Relaxed structures: Cr(110) on Nb2O5(111) (B-type pentoxide structure)

The metal film is strained to fit the substrate, and the learned potential PET-MAD placed it. DFT then relaxed the substrate's upper half and the film's two nearest planes, with the rest of the film rigid.

The substrate's slab alone (24 Nb and 60 O atoms), relaxed in r2SCAN+rVV10:
84
Lattice="6.4494 7.3714 0 -7.2213 7.3714 0 0 0 27.5952" pbc="T T F"
O -4.645 8.405 5.5
O 2.191 8.405 5.5
O -6.838 7.089 5.931
O -0.003 7.089 5.931
O -4.43 4.895 5.97
O 2.406 4.895 5.97
O 0.567 2.934 6.225
O 0.181 10.305 6.225
O -2.388 2.813 6.386
Nb -4.763 10.003 6.434
Nb 2.073 10.003 6.434
O -2.774 10.184 6.386
Nb -4.729 6.618 6.453
Nb 2.106 6.618 6.453
O -2.923 7.046 7.075
O 3.912 7.046 7.075
O -1.076 5.018 7.196
O -1.462 12.39 7.196
Nb -0.902 3.211 7.415
Nb -1.027 6.946 7.417
Nb 5.808 6.946 7.417
Nb -1.288 10.582 7.415
O -5.725 6.429 7.998
O 1.11 6.429 7.998
O -4.891 9.398 8.12
O 1.944 9.398 8.12
O -0.257 1.318 8.31
O -0.643 8.69 8.31
O 0.539 3.811 9.027
O 0.153 11.182 9.027
O -2.051 3.158 9.089
O -2.437 10.53 9.089
O -1.093 6.174 9.511
O -1.479 13.545 9.511
O -3.977 5.498 9.834
Nb 0.945 5.501 9.843
O 2.858 5.498 9.834
Nb 0.559 12.872 9.843
Nb 1.108 1.869 9.9
Nb 0.722 9.241 9.9
O -5.772 7.511 10.266
O 1.063 7.511 10.266
O -2.896 8.11 10.394
O 3.94 8.11 10.394
Nb -2.369 2.766 10.797
Nb -2.527 6.38 10.761
Nb 4.309 6.38 10.761
O -4.681 10.111 10.817
Nb -2.755 10.137 10.797
O 2.154 10.11 10.818
O -0.382 2.144 11.059
O -0.768 9.516 11.059
O 0.552 5.085 11.578
O 0.167 12.455 11.577
O -2.01 4.436 11.658
O -2.395 11.807 11.658
O -1.254 6.907 12.324
O 5.582 6.907 12.324
O -3.847 6.204 12.492
O 2.99 6.205 12.493
O -2.838 9.207 12.812
O 3.998 9.207 12.813
O -5.721 8.689 13.057
O 1.114 8.688 13.059
Nb -0.462 1.262 13.241
Nb -0.849 8.634 13.241
Nb -0.576 5.028 13.268
Nb -0.961 12.4 13.27
O -0.383 3.248 13.587
O -0.77 10.619 13.586
Nb -4.254 9.176 14.019
Nb 2.581 9.176 14.02
Nb -3.964 5.74 14.193
Nb 2.871 5.741 14.193
O 0.879 5.636 14.262
O 0.495 13.007 14.262
O -2.108 5.367 14.414
O -2.491 12.739 14.415
O 2.744 3.565 14.527
O 2.358 10.934 14.529
O -0.676 0.815 14.879
O -1.066 8.188 14.878
O -4.009 7.536 14.998
O 2.827 7.535 15

The substrate's slab alone (24 Nb and 60 O atoms), relaxed in r2SCAN+rVV10:
84
Lattice="6.4494 7.3714 0 -7.2213 7.3714 0 0 0 27.5952" pbc="T T F"
O -4.645 8.405 5.5
O 2.191 8.405 5.5
O -6.838 7.089 5.931
O -0.003 7.089 5.931
O -4.43 4.895 5.97
O 2.406 4.895 5.97
O 0.567 2.934 6.225
O 0.181 10.305 6.225
O -2.388 2.813 6.386
Nb -4.763 10.003 6.434
Nb 2.073 10.003 6.434
O -2.774 10.184 6.386
Nb -4.729 6.618 6.453
Nb 2.106 6.618 6.453
O -2.923 7.046 7.075
O 3.912 7.046 7.075
O -1.076 5.018 7.196
O -1.462 12.39 7.196
Nb -0.902 3.211 7.415
Nb -1.027 6.946 7.417
Nb 5.808 6.946 7.417
Nb -1.288 10.582 7.415
O -5.725 6.429 7.998
O 1.11 6.429 7.998
O -4.891 9.398 8.12
O 1.944 9.398 8.12
O -0.257 1.318 8.31
O -0.643 8.69 8.31
O 0.539 3.811 9.027
O 0.153 11.182 9.027
O -2.051 3.158 9.089
O -2.437 10.53 9.089
O -1.093 6.174 9.511
O -1.479 13.545 9.511
O -3.977 5.498 9.834
Nb 0.945 5.501 9.843
O 2.858 5.498 9.834
Nb 0.559 12.872 9.843
Nb 1.108 1.869 9.9
Nb 0.722 9.241 9.9
O -5.772 7.511 10.266
O 1.063 7.511 10.266
O -2.896 8.11 10.394
O 3.94 8.11 10.394
Nb -2.402 2.79 10.805
Nb -2.534 6.391 10.778
Nb 4.301 6.391 10.778
O -4.713 10.134 10.799
O 2.122 10.134 10.799
Nb -2.788 10.161 10.805
O -0.367 2.093 11.146
O -0.753 9.465 11.146
O -1.991 4.451 11.64
O 0.597 5.1 11.578
O -2.377 11.823 11.64
O 0.211 12.471 11.578
O -1.188 6.942 12.351
O 5.647 6.942 12.351
O -3.778 6.23 12.551
O 3.058 6.23 12.551
O -2.957 9.215 12.651
O 3.878 9.215 12.651
Nb -0.422 1.336 13.232
Nb -0.808 8.707 13.232
Nb -0.529 5.068 13.257
Nb -0.915 12.44 13.257
O -0.369 3.256 13.471
O -0.755 10.628 13.471
O -5.753 8.597 13.579
O 1.082 8.597 13.579
Nb -3.896 5.636 14.238
Nb 2.94 5.636 14.238
Nb -3.942 9.023 14.197
Nb 2.893 9.023 14.197
O 0.944 5.466 14.293
O 0.558 12.837 14.293
O -2.006 5.341 14.444
O -2.392 12.713 14.444
O -1.834 8.555 14.714
O 5.001 8.555 14.714
O -4.239 10.749 14.685
O 2.596 10.749 14.685
O -4.021 7.244 15.16
O 2.814 7.244 15.16

The strained film alone (64 Cr atoms), relaxed in r2SCAN+rVV10:
64
Lattice="6.4494 7.3714 0 -7.2213 7.3714 0 0 0 27.5952" pbc="T T F"
Cr 0.83 2.602 17.216
Cr -0.975 4.445 17.216
Cr 1.54 5.367 17.216
Cr -2.78 6.288 17.216
Cr 4.055 6.288 17.216
Cr -0.265 7.209 17.216
Cr -4.586 8.131 17.216
Cr 2.25 8.131 17.216
Cr -2.071 9.052 17.216
Cr 4.765 9.052 17.216
Cr 0.444 9.974 17.216
Cr -3.876 10.895 17.216
Cr 2.959 10.895 17.216
Cr -1.361 11.817 17.216
Cr 1.154 12.738 17.216
Cr -0.651 14.581 17.216
Cr 0.475 1.22 19.284
Cr -1.33 3.063 19.284
Cr 1.185 3.985 19.284
Cr -3.135 4.906 19.284
Cr 3.7 4.906 19.284
Cr -0.62 5.827 19.284
Cr -4.941 6.749 19.284
Cr 1.895 6.749 19.284
Cr -2.426 7.67 19.284
Cr 4.41 7.67 19.284
Cr 0.089 8.592 19.284
Cr -4.231 9.513 19.284
Cr 2.604 9.513 19.284
Cr -1.716 10.434 19.284
Cr 0.799 11.356 19.284
Cr -1.006 13.199 19.284
Cr 0.83 2.602 21.358
Cr -0.975 4.445 21.358
Cr 1.54 5.367 21.358
Cr -2.781 6.288 21.358
Cr 4.055 6.288 21.358
Cr -0.266 7.21 21.358
Cr -4.586 8.131 21.358
Cr 2.249 8.131 21.358
Cr -2.071 9.052 21.358
Cr 4.764 9.052 21.358
Cr 0.444 9.974 21.358
Cr -3.876 10.895 21.358
Cr 2.959 10.895 21.358
Cr -1.361 11.817 21.358
Cr 1.154 12.738 21.358
Cr -0.652 14.581 21.358
Cr 0.475 1.22 23.441
Cr -1.33 3.063 23.441
Cr 1.185 3.985 23.441
Cr -3.135 4.906 23.441
Cr 3.7 4.906 23.441
Cr -0.62 5.827 23.441
Cr -4.941 6.749 23.441
Cr 1.895 6.749 23.441
Cr -2.426 7.67 23.441
Cr 4.41 7.67 23.441
Cr 0.089 8.592 23.441
Cr -4.231 9.513 23.441
Cr 2.604 9.513 23.441
Cr -1.716 10.435 23.441
Cr 0.799 11.356 23.441
Cr -1.006 13.199 23.441
